Relaxed point defects in ZnCu2O2 (P3121)

Each is one defect in a periodic cell, named by the atoms that it adds and removes. Nearby atoms may have rearranged, and its site needn't be the most stable one. Unless it was free, the lattice is the bulk crystal's, which may come from another functional.

One interstitial O atom (Cu36O37Zn18, charge -2), relaxed in r2SCAN:
91
Lattice="8.455 4.8815 0 0 9.763 0 0 0 13.2051" pbc="T T T"
Zn 4.465 7.504 0.015
Zn 7.119 12.443 0.067
O 0.919 4.389 0.61
O 3.748 9.285 0.7
O 6.565 4.469 0.782
Cu 3.797 2.951 1.143
Cu 2.444 5.412 1.073
Cu 6.757 7.905 1.081
Cu 5.27 10.352 1.112
Cu 8.164 5.597 1.204
Cu 1.089 7.695 1.295
O 4.089 6.279 1.521
O 1.487 1.529 1.573
O 6.925 11.178 1.572
Zn 8.243 9.73 2.127
Zn 5.305 4.79 2.208
Zn 2.542 9.744 2.188
O 4.044 3.385 2.934
O 6.945 8.312 2.878
O 1.3 8.345 3.003
Cu 1.076 1.868 3.304
Cu 2.391 4.238 3.335
Cu 3.882 6.714 3.302
Cu 5.286 9.108 3.308
Cu 8.053 14.043 3.311
Cu 6.711 11.585 3.355
O 0.863 5.304 3.733
O 3.74 10.111 3.731
O 6.458 5.244 3.753
Zn 7.135 7.043 4.357
Zn 4.353 11.924 4.423
Zn 1.549 7.079 4.466
O 0.543 1.823 5.062
O 3.434 6.728 5.098
O 6.232 11.593 5.137
Cu 6.239 4.831 5.533
Cu 0.606 4.9 5.517
Cu 3.54 4.873 5.518
Cu 0.691 9.733 5.506
Cu 3.484 9.727 5.513
Cu 6.357 9.735 5.526
O 3.427 3.019 5.939
O 6.252 7.878 5.915
O 0.591 7.88 5.978
Zn 1.523 2.712 6.499
Zn 4.383 7.535 6.626
Zn 7.186 12.384 6.674
O 6.461 4.4 7.312
O 0.882 4.478 7.291
O 3.735 9.337 7.297
Cu 3.86 3.029 7.747
Cu 8.01 5.432 7.662
Cu 2.443 5.499 7.731
Cu 6.721 7.872 7.711
Cu 5.275 10.357 7.738
O 1.281 1.302 7.838
Cu 1.085 7.944 7.762
O 4.129 6.309 8.119
O 6.932 11.163 8.17
Zn 2.593 9.907 8.82
Zn 5.402 4.886 8.907
Zn 8.214 9.702 8.925
Cu 1.101 2.19 9.429
O 4.118 3.48 9.516
O 6.882 8.284 9.497
O 1.353 8.5 9.503
Cu 3.934 6.723 9.914
Cu 2.42 4.371 9.954
Cu 5.257 9.114 9.954
Cu 6.738 11.609 9.957
Cu 8.156 14.152 9.996
O 0.926 5.658 10.227
O 6.577 5.333 10.394
O 3.743 10.194 10.363
O 0.928 3.12 10.952
Zn 1.671 7.286 11.006
Zn 4.371 12.006 11.013
Zn 7.521 7.115 11.068
O 3.499 6.728 11.708
O 6.223 11.626 11.732
Cu 0.676 5.005 12.028
Cu 3.584 4.856 12.122
Cu 3.444 9.722 12.128
Cu 6.392 9.773 12.109
Cu 6.29 4.915 12.187
O 0.135 1.177 12.427
Cu 0.673 9.218 12.413
O 3.414 2.991 12.545
O 6.303 7.926 12.494
O 0.642 7.382 12.739
Zn 1.454 2.546 12.896

One interstitial O atom (Cu36O37Zn18, charge -1, atomic moments summing to 1 μB), loosely relaxed in r2SCAN:
91
Lattice="8.455 4.8815 0 0 9.763 0 0 0 13.2051" pbc="T T T"
Zn 4.419 7.5 0.021
Zn 7.092 12.38 0.068
O 0.932 4.402 0.595
O 3.708 9.281 0.685
O 6.545 4.412 0.757
Cu 3.824 2.938 1.12
Cu 2.476 5.379 1.084
Cu 8.139 5.507 1.13
Cu 6.731 7.884 1.124
Cu 5.242 10.327 1.121
Cu 1.069 7.584 1.234
O 4.105 6.265 1.526
O 1.394 1.472 1.589
O 6.912 11.133 1.571
Zn 8.247 9.705 2.129
Zn 5.33 4.8 2.225
Zn 2.52 9.714 2.192
O 4.073 3.373 2.908
O 1.271 8.3 2.924
O 6.953 8.303 2.908
Cu 1.087 1.854 3.342
Cu 2.425 4.221 3.329
Cu 3.89 6.716 3.301
Cu 5.282 9.098 3.321
Cu 8.068 14.034 3.305
Cu 6.709 11.56 3.351
O 0.894 5.283 3.709
O 6.505 5.265 3.74
O 3.728 10.103 3.719
Zn 1.544 7.079 4.434
Zn 7.168 7.065 4.408
Zn 4.353 11.92 4.412
O 0.582 1.843 5.113
O 3.429 6.744 5.091
O 6.235 11.601 5.131
Cu 0.628 4.902 5.495
Cu 3.559 4.887 5.501
Cu 6.272 4.864 5.522
Cu 6.363 9.749 5.533
Cu 0.709 9.756 5.521
Cu 3.457 9.755 5.508
O 3.434 3.034 5.925
O 0.591 7.904 5.939
O 6.248 7.899 5.941
Zn 1.544 2.732 6.567
Zn 4.358 7.591 6.609
Zn 7.185 12.422 6.652
O 0.904 4.528 7.279
O 6.527 4.456 7.303
O 3.704 9.396 7.3
Cu 3.902 3.048 7.717
Cu 8.053 5.512 7.708
Cu 2.462 5.561 7.679
Cu 6.702 7.903 7.74
Cu 1.094 7.985 7.716
Cu 5.263 10.396 7.73
O 1.25 1.496 8.07
O 4.151 6.353 8.107
O 6.929 11.197 8.151
Zn 2.554 9.964 8.818
Zn 5.419 4.911 8.86
Zn 8.204 9.746 8.872
O 4.147 3.479 9.497
O 6.904 8.301 9.525
O 1.336 8.518 9.47
Cu 1.064 2.429 9.651
Cu 2.529 4.45 9.889
Cu 3.993 6.751 9.91
Cu 5.255 9.122 9.932
Cu 6.719 11.609 9.939
Cu 8.125 14.112 9.987
O 1.009 5.629 10.176
O 3.73 10.192 10.349
O 6.56 5.317 10.39
Zn 1.738 7.301 10.924
Zn 4.365 11.994 11.004
Zn 7.444 7.061 11.131
O 0.734 3.254 11.247
O 3.51 6.686 11.698
O 6.218 11.572 11.717
Cu 0.683 5.051 11.988
Cu 3.595 4.817 12.125
Cu 3.429 9.714 12.112
Cu 6.331 9.727 12.119
Cu 6.282 4.851 12.168
O 0.216 1.035 12.353
Cu 0.653 9.047 12.38
O 3.393 2.956 12.533
O 6.277 7.889 12.543
O 0.625 7.175 12.67
Zn 1.436 2.492 13

One interstitial Cu atom (Cu37O36Zn18, charge +1), relaxed in r2SCAN:
91
Lattice="8.455 4.8815 0 0 9.763 0 0 0 13.2051" pbc="T T T"
Zn 4.319 7.587 0.008
Zn 1.471 2.689 0.05
Zn 7.437 12.499 0.223
O 0.927 4.5 0.725
O 6.617 4.499 0.739
O 3.78 9.423 0.684
Cu 3.818 3.08 1.149
Cu 2.481 5.518 1.118
Cu 8.14 5.548 1.147
Cu 6.708 7.848 1.143
Cu 5.321 10.448 1.133
Cu 1.258 7.902 1.16
O 4.141 6.345 1.517
O 1.344 1.477 1.569
O 6.989 11.227 1.624
Zn 5.387 4.903 2.22
Zn 8.188 9.725 2.246
Zn 2.595 9.795 2.213
O 4.122 3.478 2.911
O 1.356 8.341 2.943
O 6.94 8.292 2.917
Cu 2.445 4.267 3.32
Cu 3.898 6.772 3.296
Cu 5.297 9.132 3.32
Cu 8.128 14.01 3.323
Cu 1.097 1.864 3.357
Cu 6.751 11.621 3.406
O 6.578 5.263 3.731
O 3.772 10.178 3.716
O 0.906 5.281 3.751
Zn 1.538 7.082 4.433
Zn 7.191 7.071 4.425
Zn 4.378 11.977 4.381
O 0.6 1.814 5.132
O 3.429 6.781 5.081
O 6.21 11.598 5.169
Cu 0.632 4.884 5.53
Cu 3.541 4.933 5.471
Cu 6.296 4.889 5.512
Cu 0.712 9.728 5.542
Cu 3.473 9.781 5.49
Cu 6.363 9.751 5.548
O 3.37 3.075 5.822
O 0.548 7.878 5.935
O 6.265 7.905 5.951
Zn 1.535 2.678 6.61
Zn 4.379 7.593 6.584
Zn 7.116 12.455 6.662
O 0.88 4.476 7.314
O 6.542 4.515 7.308
O 3.717 9.384 7.274
Cu 3.896 3.197 7.562
Cu 2.417 5.541 7.675
Cu 8.099 5.523 7.73
Cu 0.986 7.768 7.717
Cu 6.742 7.878 7.732
Cu 5.22 10.424 7.748
O 1.325 1.44 8.134
O 4.065 6.395 8.102
O 6.85 11.256 8.219
Zn 2.385 9.564 8.672
Zn 5.409 5.068 8.797
Zn 8.149 9.79 8.813
O 4.076 3.625 9.35
O 1.165 8.202 9.503
O 6.974 8.29 9.517
Cu 1.134 1.872 9.909
Cu 2.402 4.322 9.897
Cu 3.855 6.77 9.894
Cu 5.28 9.009 9.91
Cu 6.68 11.616 10.028
Zn 4.088 11.65 9.983
Cu 8.038 13.992 9.955
O 3.607 9.851 10.235
O 0.851 5.283 10.355
O 6.536 5.282 10.372
Zn 7.198 7.064 11.043
Zn 1.538 7.057 11.057
O 0.632 1.88 11.682
O 3.439 6.725 11.684
O 6.727 11.472 11.86
Cu 0.664 4.881 12.146
Cu 3.551 4.879 12.088
Cu 0.798 9.812 12.117
Cu 3.53 9.816 12.095
Cu 6.287 4.821 12.151
Cu 6.479 9.64 12.199
Cu 5.016 12.081 12.225
O 3.359 3.049 12.544
O 6.22 7.817 12.566
O 0.781 7.993 12.587

One interstitial Zn atom (Cu36O36Zn19, charge +2), relaxed in r2SCAN:
91
Lattice="8.455 4.8815 0 0 9.763 0 0 0 13.2051" pbc="T T T"
O 6.553 4.424 0.544
O 0.902 4.464 0.619
O 3.743 9.328 0.67
Cu 3.841 2.822 1.02
Cu 2.445 5.479 1.033
Zn 8.042 5.527 1.026
Cu 1.147 7.89 1.034
Cu 6.738 8.006 1.025
Cu 5.289 10.356 1.061
O 4.116 6.272 1.434
O 1.264 1.446 1.481
O 6.944 11.195 1.456
Zn 5.189 4.652 1.946
Zn 2.6 9.803 2.189
Zn 8.267 9.85 2.154
O 3.987 3.285 2.798
O 1.406 8.299 2.814
O 6.994 8.384 2.82
Cu 6.776 6.601 3.158
Cu 3.99 6.718 3.227
Cu 6.733 11.614 3.234
Cu 8.168 13.854 3.194
Cu 1.074 1.871 3.291
Cu 2.426 4.214 3.273
Cu 5.316 9.127 3.298
O 6.472 4.812 3.487
O 0.934 5.28 3.711
O 3.77 10.136 3.712
Zn 1.607 7.067 4.344
Zn 4.411 11.953 4.355
O 3.479 6.752 5.006
O 6.303 11.687 5.02
O 0.97 1.824 5.145
Cu 6.341 4.892 5.331
Cu 3.621 4.924 5.435
Cu 0.668 4.855 5.487
Zn 7.623 7.118 5.466
Cu 0.873 9.72 5.477
Cu 3.511 9.812 5.503
Cu 6.363 9.859 5.478
O 0.64 7.893 5.847
O 3.598 3.1 5.887
O 6.122 8.054 6.004
Zn 4.214 7.616 6.595
Zn 7.22 12.479 6.568
Zn 1.815 2.722 6.735
O 6.581 4.573 7.142
O 0.933 4.46 7.261
O 3.728 9.441 7.294
Cu 8.108 5.575 7.635
Cu 1.114 7.878 7.638
Cu 4.07 3.03 7.67
Cu 2.46 5.521 7.658
Cu 5.288 10.45 7.704
Cu 6.577 8.004 7.799
O 1.294 1.482 8.138
O 4.117 6.353 8.069
O 6.977 11.247 8.066
Zn 5.398 4.932 8.7
Zn 2.526 9.771 8.805
Zn 8.201 9.778 8.773
O 1.303 8.292 9.428
O 4.179 3.464 9.451
O 6.931 8.379 9.547
Cu 2.496 4.243 9.843
Cu 8.105 13.991 9.813
Cu 1.065 1.861 9.93
Cu 3.918 6.747 9.862
Cu 5.24 9.158 9.905
Cu 6.739 11.644 9.85
O 6.59 5.281 10.201
O 0.955 5.261 10.261
O 3.698 10.171 10.316
Zn 1.583 7.063 10.934
Zn 4.387 11.961 10.933
Zn 7.159 7.06 10.965
O 3.446 6.692 11.641
O 6.258 11.592 11.63
O 0.559 1.793 11.715
Cu 6.284 4.804 11.954
Cu 0.663 4.873 12.037
Cu 0.741 9.717 12.043
Cu 3.557 4.844 12.05
Cu 6.374 9.747 12.057
Cu 3.49 9.762 12.099
O 3.415 2.991 12.441
O 0.643 7.89 12.468
O 6.238 7.893 12.485
Zn 1.548 2.685 13.139
Zn 4.352 7.534 13.145
Zn 7.238 12.364 13.123

O in place of one Cu atom (Cu35O37Zn18, charge -1), relaxed in r2SCAN:
90
Lattice="8.455 4.8815 0 0 9.763 0 0 0 13.2051" pbc="T T T"
O 0.91 4.489 0.682
O 6.574 4.541 0.745
O 3.742 9.445 0.669
Cu 3.928 3.103 1.094
Cu 2.439 5.564 1.07
Cu 1.079 7.978 1.119
Cu 6.725 7.98 1.06
Cu 5.302 10.454 1.077
Cu 8.127 5.539 1.169
O 1.313 1.533 1.544
O 4.089 6.418 1.513
O 6.976 11.252 1.496
Zn 2.564 9.86 2.208
Zn 5.385 5.035 2.252
Zn 8.268 9.842 2.273
O 6.914 8.429 2.832
O 4.143 3.565 2.869
O 1.34 8.443 2.874
Cu 1.078 2.246 3.243
Cu 2.5 4.443 3.306
Cu 3.8 6.84 3.3
Cu 5.247 9.227 3.281
Cu 6.699 11.614 3.282
Cu 8.223 14.276 3.487
O 6.579 5.472 3.739
O 3.717 10.278 3.726
O 0.963 5.442 3.779
Zn 7.193 7.235 4.399
Zn 4.398 12.071 4.367
Zn 1.395 7.389 4.626
O 0.601 2.804 4.937
O 3.355 6.816 5.086
O 6.226 11.616 5.059
O 0.126 8.804 5.295
Cu 3.561 4.951 5.493
Cu 6.271 4.972 5.502
Cu 3.533 9.797 5.498
Cu 6.285 9.786 5.512
Cu 0.694 4.724 5.57
O 3.46 3.075 5.9
O 6.203 7.942 5.935
O 0.659 6.494 6.27
Zn 7.39 12.487 6.422
Zn 1.64 2.4 6.547
Zn 4.363 7.497 6.611
O 6.49 4.421 7.256
O 3.751 9.314 7.266
O 1.021 4.164 7.392
Cu 8.104 5.337 7.551
Cu 3.931 2.996 7.692
Cu 2.547 5.288 7.745
Cu 6.723 7.904 7.705
Cu 5.263 10.412 7.696
Cu 1.029 7.3 7.876
O 1.3 1.214 8.025
O 4.142 6.278 8.143
O 6.918 11.24 8.092
Zn 2.527 9.558 8.749
Zn 8.21 9.781 8.717
Zn 5.401 4.83 8.812
O 4.113 3.392 9.504
O 1.236 8.23 9.471
O 6.94 8.342 9.485
Cu 1.073 1.754 9.799
Cu 2.437 4.191 9.944
Cu 3.889 6.719 9.913
Cu 5.259 9.125 9.882
Cu 6.697 11.625 9.875
Cu 8.06 14.002 9.881
O 0.897 5.248 10.325
O 3.681 10.11 10.284
O 6.539 5.282 10.359
Zn 1.519 7.061 11.035
Zn 7.214 7.102 10.959
Zn 4.354 11.918 10.997
O 0.648 1.859 11.614
O 3.418 6.755 11.701
O 6.253 11.633 11.676
Cu 0.631 4.874 12.107
Cu 3.554 4.897 12.103
Cu 0.718 9.786 12.085
Cu 3.455 9.776 12.083
Cu 6.37 9.778 12.075
Cu 6.316 4.933 12.16
O 3.441 3.039 12.514
O 0.595 7.944 12.534
O 6.252 7.921 12.481
Zn 1.558 2.685 13.168
Zn 4.369 7.62 13.201
Zn 7.166 12.487 13.203

O in place of one Cu atom (Cu35O37Zn18, charge -3), relaxed in r2SCAN:
90
Lattice="8.455 4.8815 0 0 9.763 0 0 0 13.2051" pbc="T T T"
Zn 4.354 7.497 0.026
Zn 7.255 12.415 0.007
Zn 1.531 2.587 0.122
O 0.911 4.447 0.679
O 6.591 4.451 0.734
O 3.546 9.164 0.687
Cu 6.832 7.779 0.979
Cu 5.121 10.341 0.99
Cu 2.473 5.445 1.142
Cu 1.169 7.951 1.06
Cu 3.849 2.962 1.236
Cu 8.168 5.44 1.166
O 6.906 11.174 1.447
O 4.17 6.225 1.526
O 1.372 1.355 1.626
Zn 8.172 9.818 2.188
Zn 5.367 4.739 2.274
O 7.256 8.078 2.75
Zn 2.697 9.69 2.752
O 1.283 8.279 2.875
O 4.07 3.395 3.026
Cu 5.645 8.992 3.05
O 4.483 10.412 2.952
Cu 6.605 11.689 3.23
Cu 3.893 6.727 3.279
Cu 1.043 1.868 3.373
Cu 2.44 4.233 3.389
Cu 8.085 13.991 3.367
O 0.883 5.264 3.733
O 6.537 5.275 3.762
Zn 1.484 7.071 4.405
Zn 7.076 7.105 4.488
Zn 4.057 11.55 4.557
O 2.819 9.925 4.881
O 3.378 6.825 5.044
O 6.158 11.708 5.041
O 0.483 1.99 5.15
Cu 6.33 9.883 5.412
Cu 0.67 4.88 5.531
Cu 3.61 4.979 5.528
Cu 0.851 9.819 5.506
Cu 6.334 4.89 5.555
O 5.993 8.08 5.779
Zn 3.902 8.58 5.826
O 3.453 3.1 5.943
O 0.582 7.899 5.933
Zn 7.172 12.428 6.543
Zn 1.596 2.683 6.601
O 1.018 4.522 7.314
O 6.573 4.451 7.335
Cu 6.35 7.919 7.607
O 3.971 9.454 7.56
Cu 3.935 3.013 7.728
Cu 8.121 5.5 7.678
Cu 2.565 5.595 7.723
Cu 1.102 7.923 7.702
Cu 5.442 10.521 7.791
O 1.3 1.481 8.144
O 4.206 6.382 8.178
O 7.132 11.277 8.154
Zn 8.157 9.618 8.735
Zn 5.349 4.905 8.808
Zn 2.576 9.775 8.798
O 6.836 8.257 9.396
O 4.125 3.405 9.536
O 1.317 8.323 9.5
Cu 1.075 1.878 9.932
Cu 2.448 4.231 9.895
Cu 3.881 6.698 9.94
Cu 5.197 9.137 9.894
Cu 6.785 11.63 9.926
Cu 8.107 14.014 9.909
O 0.865 5.217 10.298
O 6.55 5.237 10.356
O 3.681 10.201 10.404
Zn 7.163 7.075 10.927
Zn 1.536 7.03 10.966
Zn 4.371 11.96 11.073
O 0.589 1.888 11.717
O 3.396 6.641 11.721
O 6.267 11.625 11.692
Cu 0.656 4.824 12.092
Cu 3.517 4.802 12.145
Cu 6.305 9.747 12.1
Cu 0.736 9.784 12.103
Cu 6.324 4.863 12.157
Cu 3.431 9.725 12.165
O 6.206 7.86 12.449
O 0.643 7.915 12.479
O 3.416 2.973 12.623

O in place of one Cu atom (Cu35O37Zn18, charge -2, atomic moments summing to 1 μB), relaxed in r2SCAN:
90
Lattice="8.455 4.8815 0 0 9.763 0 0 0 13.2051" pbc="T T T"
Zn 4.345 7.486 0.031
Zn 7.248 12.412 0.016
Zn 1.526 2.587 0.09
O 0.905 4.444 0.68
O 6.585 4.444 0.733
O 3.586 9.194 0.682
Cu 6.829 7.768 1.002
Cu 2.467 5.441 1.142
Cu 1.154 7.938 1.054
Cu 5.137 10.326 1.056
Cu 3.838 2.979 1.229
Cu 8.158 5.441 1.153
O 4.164 6.22 1.532
O 6.886 11.162 1.464
O 1.363 1.361 1.609
Zn 8.173 9.793 2.195
Zn 5.369 4.739 2.278
Zn 2.656 9.706 2.691
O 7.271 8.053 2.774
O 1.277 8.27 2.869
O 4.473 10.35 2.943
O 4.076 3.369 3.023
Cu 5.649 8.943 3.09
Cu 6.637 11.685 3.248
Cu 3.897 6.723 3.283
Cu 8.087 13.986 3.35
Cu 1.042 1.891 3.356
Cu 2.447 4.224 3.389
O 0.887 5.253 3.733
O 6.553 5.263 3.765
Zn 1.487 7.057 4.398
Zn 7.096 7.088 4.523
Zn 4.067 11.576 4.53
O 2.81 9.938 4.833
O 3.38 6.837 5.044
O 6.168 11.708 5.047
O 0.522 1.973 5.152
Cu 6.342 9.885 5.428
Cu 0.669 4.889 5.534
Cu 3.61 4.99 5.529
Cu 0.91 9.836 5.496
Cu 6.335 4.878 5.552
O 6 8.083 5.786
Zn 3.906 8.58 5.825
O 3.462 3.11 5.93
O 0.61 7.94 5.919
Zn 1.609 2.71 6.612
Zn 7.189 12.424 6.557
O 1.018 4.541 7.315
O 6.584 4.455 7.328
O 3.954 9.494 7.527
Cu 6.342 7.933 7.619
Cu 3.94 3.019 7.717
Cu 8.118 5.503 7.678
Cu 2.569 5.607 7.726
Cu 1.111 7.922 7.699
Cu 5.437 10.536 7.794
O 1.292 1.479 8.125
O 4.21 6.395 8.18
O 7.126 11.29 8.178
Zn 8.155 9.626 8.739
Zn 5.349 4.913 8.804
Zn 2.577 9.775 8.797
O 6.832 8.267 9.408
O 4.124 3.413 9.525
O 1.312 8.326 9.495
Cu 1.065 1.878 9.914
Cu 2.447 4.235 9.89
Cu 3.881 6.702 9.944
Cu 5.193 9.14 9.888
Cu 8.103 14.01 9.909
Cu 6.773 11.617 9.96
O 0.863 5.217 10.302
O 6.549 5.235 10.355
O 3.681 10.203 10.399
Zn 7.146 7.075 10.936
Zn 1.534 7.031 10.958
Zn 4.357 11.972 11.059
O 0.577 1.881 11.7
O 3.391 6.644 11.725
O 6.238 11.595 11.73
Cu 0.665 4.824 12.093
Cu 3.514 4.802 12.144
Cu 6.281 9.738 12.118
Cu 0.725 9.782 12.095
Cu 6.319 4.855 12.153
Cu 3.415 9.719 12.151
O 0.634 7.913 12.476
O 6.201 7.872 12.474
O 3.415 2.97 12.622

O in place of one Zn atom (Cu36O37Zn17, charge -2, atomic moments summing to 1.9 μB), relaxed in r2SCAN:
90
Lattice="8.455 4.8815 0 0 9.763 0 0 0 13.2051" pbc="T T T"
Zn 7.483 12.414 0.35
O 3.445 9.118 0.495
O 6.51 4.435 0.645
O 0.801 4.608 0.697
Cu 7.951 5.606 1.03
Cu 2.43 5.48 1.107
Cu 6.632 7.939 1.114
Cu 4.876 10.232 1.054
Cu 3.795 2.976 1.171
Cu 1.798 8.343 1.313
O 1.117 1.519 1.37
O 6.543 11.055 1.45
O 4.132 6.225 1.484
Zn 5.357 4.815 2.174
O 0.158 7.772 2.228
Zn 8.012 9.82 2.207
O 4.06 3.492 2.936
O 6.702 8.399 2.906
O 2.633 8.111 2.998
Cu 1.149 1.623 3.186
Cu 7.737 13.982 3.179
Cu 2.379 4.267 3.331
Cu 3.859 6.73 3.297
Cu 6.558 11.592 3.251
Cu 5.007 9.25 3.357
O 0.818 5.265 3.702
O 6.395 5.435 3.768
O 3.602 10.388 3.884
Zn 1.199 7.246 3.966
Zn 7.285 7.166 4.303
Zn 4.366 12.048 4.473
O 0.655 1.746 4.989
O 3.607 6.582 5.129
O 6.276 11.651 5.098
Cu 0.72 9.656 5.362
Cu 0.704 4.945 5.513
Cu 6.298 4.938 5.544
Cu 6.392 9.785 5.47
Cu 3.59 4.804 5.555
Cu 3.55 9.795 5.591
O 0.641 7.817 5.814
O 6.381 7.931 5.91
O 3.422 2.999 6.05
Zn 1.499 2.678 6.49
Zn 4.472 7.547 6.538
Zn 7.24 12.435 6.599
O 0.975 4.505 7.293
O 6.618 4.465 7.304
O 3.856 9.308 7.351
Cu 8.179 5.484 7.649
Cu 1.186 7.878 7.601
Cu 2.536 5.529 7.704
Cu 6.815 7.924 7.699
Cu 5.373 10.403 7.724
Cu 3.885 3.008 7.833
O 1.371 1.456 8.045
O 4.212 6.344 8.111
O 7.006 11.274 8.187
Zn 5.411 4.864 8.806
Zn 2.625 9.796 8.795
Zn 8.251 9.801 8.815
O 1.398 8.309 9.411
O 7.014 8.329 9.493
O 4.155 3.464 9.598
Cu 1.106 1.905 9.819
Cu 2.481 4.314 9.938
Cu 3.923 6.742 9.882
Cu 5.376 9.187 9.929
Cu 8.204 14.024 9.878
Cu 6.817 11.685 9.994
O 6.638 5.266 10.288
O 0.959 5.393 10.331
O 3.844 10.26 10.266
Zn 7.178 7.081 11.017
Zn 1.548 7.239 11.102
Zn 4.49 12.005 11.137
O 0.63 1.945 11.595
O 3.44 6.705 11.655
O 6.397 11.745 11.794
Cu 3.46 9.713 11.976
Cu 6.35 4.797 12.055
Cu 3.546 4.869 12.128
Cu 0.644 5.008 12.109
Cu 0.766 9.875 12.116
Cu 6.381 9.879 12.181
O 6.264 7.987 12.494
O 3.393 3.029 12.564
O 0.804 8.085 12.726
Zn 1.466 2.779 13.192
Zn 4.419 7.467 13.179

O in place of one Zn atom (Cu36O37Zn17, charge -4), relaxed in r2SCAN:
90
Lattice="8.455 4.8815 0 0 9.763 0 0 0 13.2051" pbc="T T T"
Zn 1.327 2.647 0.313
Zn 7.642 12.281 0.252
O 0.964 4.674 0.61
O 6.629 4.227 0.653
O 3.643 9.197 0.66
Cu 2.554 5.491 1.106
Cu 7.742 5.699 1.088
Cu 6.434 7.951 1.123
Cu 5.149 10.274 1.13
Cu 3.878 2.929 1.164
O 4.227 6.249 1.513
O 6.889 11.024 1.52
O 2.363 1.597 1.58
O 8.309 7.349 1.717
Cu 1.803 9.522 1.729
Zn 5.416 4.735 2.126
Zn 8.1 9.444 2.133
O 0.959 7.997 2.533
O 4.17 3.466 2.991
O 6.377 8.455 3.041
Cu 8.042 13.941 3.157
Cu 1.483 1.732 3.251
Cu 2.423 4.195 3.278
Cu 3.844 6.68 3.274
Cu 6.674 11.487 3.302
Cu 4.757 9.226 3.48
O 0.802 5.143 3.662
O 6.57 5.278 3.677
Zn 1.43 7.057 4.132
Zn 7.262 7.125 4.137
O 3.314 10.234 4.061
Zn 4.328 11.898 4.397
O 0.59 1.784 4.965
O 3.309 6.679 5.046
O 6.225 11.496 5.116
Cu 0.713 9.681 5.375
Cu 0.64 4.799 5.459
Cu 3.498 4.834 5.456
Cu 6.38 4.868 5.464
Cu 6.335 9.612 5.477
O 0.637 7.817 5.84
Cu 3.442 9.746 5.792
O 6.286 7.74 5.91
O 3.421 2.997 5.964
Zn 1.52 2.565 6.506
Zn 4.38 7.475 6.485
Zn 7.226 12.369 6.542
O 0.939 4.395 7.246
O 6.624 4.419 7.254
O 3.862 9.217 7.499
Cu 1.166 7.874 7.616
Cu 3.931 2.959 7.731
Cu 2.499 5.42 7.668
Cu 8.191 5.433 7.674
Cu 6.76 7.784 7.692
Cu 5.398 10.317 7.75
O 4.187 6.239 8.038
O 1.365 1.433 8.15
O 7.043 11.196 8.138
Zn 5.46 4.826 8.792
Zn 8.227 9.667 8.779
Zn 2.621 9.778 8.918
O 1.397 8.27 9.42
O 4.247 3.363 9.5
O 6.999 8.215 9.479
Cu 3.931 6.682 9.813
Cu 1.123 1.873 9.95
Cu 2.568 4.187 9.881
Cu 6.854 11.599 9.943
Cu 8.217 13.997 9.932
Cu 5.37 9.11 9.96
O 1.018 5.24 10.217
O 6.638 5.227 10.314
O 3.854 10.214 10.36
Zn 1.542 7.096 11.029
Zn 7.19 7.025 11.089
Zn 4.538 11.997 11.143
O 3.46 6.697 11.587
O 0.64 1.934 11.738
O 6.449 11.675 11.738
Cu 0.762 4.894 12.018
Cu 6.395 4.695 12.085
Cu 3.607 4.872 12.078
Cu 3.534 9.786 12.137
Cu 6.411 9.824 12.142
Cu 0.78 9.85 12.236
O 6.16 7.969 12.42
O 3.492 3.076 12.515
O 0.731 8.005 12.494
Zn 4.293 7.505 13.174

O in place of one Zn atom (Cu36O37Zn17, charge -1, atomic moments summing to 3 μB), relaxed in r2SCAN:
90
Lattice="8.455 4.8815 0 0 9.763 0 0 0 13.2051" pbc="T T T"
Zn 7.505 12.413 0.353
O 3.479 9.127 0.506
O 6.525 4.433 0.645
O 0.796 4.594 0.695
Cu 7.969 5.597 1.032
Cu 2.419 5.472 1.099
Cu 6.634 7.931 1.116
Cu 4.896 10.244 1.061
Cu 3.798 2.975 1.169
Cu 1.827 8.37 1.328
O 1.134 1.505 1.372
O 4.119 6.22 1.477
O 6.557 11.057 1.462
Zn 5.359 4.819 2.16
O 0.188 7.78 2.233
Zn 8.021 9.809 2.21
O 4.058 3.501 2.928
O 6.677 8.402 2.908
O 2.672 8.135 3.012
Cu 1.167 1.624 3.187
Cu 7.739 13.975 3.173
Cu 2.38 4.276 3.331
Cu 3.851 6.711 3.294
Cu 6.554 11.58 3.262
Cu 4.99 9.269 3.351
O 0.819 5.274 3.704
O 6.398 5.426 3.757
O 3.616 10.417 3.877
Zn 1.219 7.259 3.967
Zn 7.28 7.159 4.301
Zn 4.372 12.087 4.477
O 0.652 1.75 4.983
O 3.615 6.578 5.126
O 6.273 11.647 5.104
Cu 0.71 9.662 5.363
Cu 6.289 4.939 5.535
Cu 0.699 4.95 5.512
Cu 6.376 9.787 5.464
Cu 3.583 4.804 5.559
Cu 3.552 9.811 5.583
O 0.644 7.825 5.81
O 6.365 7.944 5.896
O 3.412 3 6.054
Zn 1.488 2.679 6.496
Zn 4.459 7.546 6.547
Zn 7.244 12.444 6.604
O 0.96 4.509 7.289
O 6.61 4.474 7.296
O 3.852 9.32 7.34
Cu 1.183 7.878 7.6
Cu 2.521 5.524 7.709
Cu 8.17 5.489 7.65
Cu 6.803 7.931 7.688
Cu 5.365 10.413 7.729
Cu 3.874 3.011 7.837
O 1.363 1.454 8.046
O 4.196 6.341 8.111
O 6.996 11.277 8.187
Zn 5.405 4.866 8.804
Zn 2.62 9.795 8.794
Zn 8.243 9.802 8.818
O 1.391 8.31 9.412
O 7.004 8.326 9.486
O 4.146 3.468 9.601
Cu 1.104 1.902 9.821
Cu 2.47 4.308 9.941
Cu 3.917 6.738 9.885
Cu 5.369 9.179 9.924
Cu 8.2 14.022 9.877
Cu 6.815 11.681 10.001
O 6.635 5.26 10.288
O 0.952 5.39 10.335
O 3.843 10.254 10.266
Zn 7.178 7.076 11.009
Zn 1.547 7.236 11.099
Zn 4.494 12.004 11.13
O 0.628 1.934 11.599
O 3.437 6.693 11.657
O 6.401 11.724 11.806
Cu 3.476 9.71 11.979
Cu 6.358 4.783 12.053
Cu 3.538 4.856 12.125
Cu 0.647 4.998 12.11
Cu 0.77 9.868 12.115
Cu 6.379 9.862 12.178
O 6.269 7.978 12.499
O 3.399 3.018 12.566
O 0.828 8.088 12.737
Zn 1.471 2.767 13.19
Zn 4.422 7.456 13.169
